Relaxed structures: P2/c ScTaO4(110) on F-43m BN(110)

1 cell of ScTaO4(110) on 4 of BN(110), with [001] along [1-10]; the film is strained by +0.2% and −3.1% in the plane and +1.4% along its normal. The learned potential PET-MAD placed the film on the substrate, for up to three pairs of terminations. DFT then relaxed up to 6 Å on each side of the interface, with the rest of the substrate held and the rest of the film rigid, and the same atoms of each slab alone.

The interface (44 B, 44 N, 40 O, 10 Sc and 10 Ta atoms), relaxed in r2SCAN+rVV10:
148
Lattice="5.1061 0 0 0 7.2211 0 0 0 46.08" pbc="T T F"
N 1.276 2.765 6.982
N 3.829 2.765 6.982
N 1.276 6.375 6.982
N 3.829 6.375 6.982
B 2.553 3.421 7.202
B 5.106 3.421 7.202
B 2.553 7.031 7.202
B 5.106 7.031 7.202
N 0 0.923 8.223
N 2.553 0.923 8.223
B 1.276 1.801 8.205
B 3.829 1.801 8.205
N 0 4.534 8.223
N 2.553 4.534 8.223
B 1.276 5.412 8.205
B 3.829 5.412 8.205
N 1.276 2.706 9.53
N 3.829 2.706 9.53
B 0 3.607 9.546
B 2.553 3.607 9.546
N 1.276 6.317 9.53
N 3.829 6.317 9.53
B 0 7.217 9.546
B 2.553 7.217 9.546
N 0 0.903 10.799
N 2.553 0.903 10.799
B 1.276 1.805 10.799
B 3.83 1.805 10.799
N 0 4.513 10.799
N 2.553 4.513 10.799
B 1.276 5.416 10.799
B 3.83 5.416 10.799
B 0 0 12.075
B 2.553 0 12.075
N 1.276 2.708 12.075
N 3.83 2.708 12.075
B 0 3.611 12.075
B 2.553 3.611 12.075
N 1.276 6.319 12.075
N 3.83 6.319 12.075
N 0 0.903 13.352
N 2.553 0.903 13.352
B 1.276 1.805 13.352
B 3.83 1.805 13.352
N 0 4.513 13.352
N 2.553 4.513 13.352
B 1.276 5.416 13.352
B 3.83 5.416 13.352
B 0 0 14.628
B 2.553 0 14.628
N 1.276 2.708 14.628
N 3.83 2.708 14.628
B 0 3.611 14.628
B 2.553 3.611 14.628
N 1.276 6.319 14.628
N 3.83 6.319 14.628
N 0 0.903 15.905
N 2.553 0.903 15.905
B 1.276 1.805 15.905
B 3.83 1.805 15.905
N 0 4.513 15.905
N 2.553 4.513 15.905
B 1.276 5.416 15.905
B 3.83 5.416 15.905
N 1.272 2.706 17.18
N 3.833 2.707 17.172
B 2.556 3.598 17.15
B 5.101 3.616 17.198
N 1.277 6.314 17.174
N 3.831 6.315 17.173
B 2.558 7.219 17.183
B 5.104 7.206 17.159
N 2.554 0.914 18.457
N 5.104 0.91 18.486
B 1.285 1.774 18.452
B 3.829 1.804 18.487
N 2.551 4.529 18.468
N 5.105 4.525 18.497
B 1.265 5.405 18.471
B 3.834 5.421 18.502
B 2.605 3.435 19.456
B 5.069 7.027 19.525
N 1.296 2.725 19.686
N 3.824 2.745 19.704
N 1.263 6.344 19.682
N 3.816 6.347 19.721
B 2.567 7.212 19.726
B 5.084 3.581 19.799
O 2.48 0.71 21.027
O 0.166 4.097 21.207
Ta 1.632 2.298 21.687
Sc 1.472 5.776 21.703
O 0.165 0.425 21.858
O 2.591 3.941 21.876
O 2.958 6.291 23.111
O 0.467 2.5 23.224
Sc 4.134 3.998 23.207
O 3.053 1.865 23.396
Ta 4.362 0.392 23.466
O 0.368 5.598 23.573
O 0.757 0.51 24.74
O 2.565 4.237 24.708
Sc 1.671 2.369 25.008
Ta 1.826 5.961 24.973
O 3.377 7.028 25.43
O 5.09 3.39 25.56
O 0.995 5.888 26.662
O 2.745 2.284 26.767
Ta 4.369 3.253 27.264
Sc 4.345 6.857 27.267
O 0.213 1.401 27.537
O 3.544 4.933 27.502
O 2.646 0.093 28.415
O 0.871 3.624 28.38
Ta 1.818 1.77 28.656
Sc 1.844 5.39 28.651
O 3.445 2.74 29.152
O 0.089 6.358 29.26
O 1.067 1.68 30.38
O 2.816 5.296 30.485
Sc 4.417 2.648 30.986
Ta 4.44 6.266 30.983
O 3.616 0.724 31.22
O 0.285 4.413 31.256
O 2.717 3.106 32.133
O 0.943 6.636 32.099
Sc 1.915 1.181 32.369
Ta 1.889 4.783 32.374
O 3.516 5.752 32.87
O 0.16 2.149 32.978
O 1.096 4.704 34.077
O 2.901 1.101 34.202
Ta 4.521 2.059 34.696
Sc 4.454 5.674 34.709
O 3.656 3.716 34.945
O 0.35 0.201 34.999
O 1.036 2.444 35.784
O 2.759 6.15 35.817
Sc 1.919 4.253 36.039
Ta 1.978 0.629 36.098
O 3.661 1.496 36.655
O 0.109 5.054 36.683
O 1.313 0.588 37.819
O 2.608 4.345 37.918
Ta 4.33 4.766 38.317
Sc 4.651 1.167 38.418
O 4.853 3.107 39.053
O 4.304 6.476 39.106

The strained slab of P2/c ScTaO4(110) alone (40 O, 10 Sc and 10 Ta atoms), relaxed in r2SCAN+rVV10:
60
Lattice="5.1061 0 0 0 7.2211 0 0 0 32" pbc="T T F"
O 1.824 1.579 6.707
O 1.26 4.945 6.769
Sc 1.487 6.887 7.388
Ta 1.788 3.287 7.497
O 3.504 3.712 7.916
O 4.829 0.231 8.01
O 0.917 2.997 9.133
O 2.461 6.562 9.167
Ta 4.155 0.198 9.73
Sc 4.212 3.794 9.783
O 3.373 1.899 10.003
O 5.091 5.602 10.044
O 0.674 0.631 10.825
O 2.477 4.334 10.88
Sc 1.681 2.376 11.113
Ta 1.608 5.991 11.12
O 3.234 6.945 11.617
O 5.035 3.341 11.743
O 0.871 5.896 12.844
O 2.62 2.291 12.949
Ta 4.245 3.261 13.447
Sc 4.221 6.865 13.45
O 0.089 1.409 13.72
O 3.42 4.941 13.684
O 2.522 0.101 14.597
O 0.747 3.631 14.562
Ta 1.693 1.778 14.838
Sc 1.72 5.398 14.833
O 3.32 2.747 15.334
O 5.071 6.366 15.442
O 0.942 1.688 16.562
O 2.692 5.304 16.667
Sc 4.292 2.656 17.168
Ta 4.316 6.274 17.165
O 3.491 0.732 17.402
O 0.16 4.421 17.438
O 2.593 3.113 18.315
O 0.818 6.644 18.281
Sc 1.791 1.189 18.552
Ta 1.764 4.791 18.556
O 3.391 5.76 19.052
O 0.036 2.157 19.16
O 0.972 4.712 20.259
O 2.777 1.109 20.384
Ta 4.396 2.067 20.878
Sc 4.33 5.682 20.891
O 3.531 3.724 21.127
O 0.226 0.209 21.181
O 0.912 2.452 21.966
O 2.635 6.158 21.999
Sc 1.795 4.261 22.222
Ta 1.854 0.636 22.281
O 3.537 1.504 22.837
O 5.091 5.062 22.865
O 1.189 0.595 24.002
O 2.483 4.353 24.1
Ta 4.206 4.774 24.5
Sc 4.527 1.175 24.601
O 4.729 3.115 25.235
O 4.179 6.484 25.288
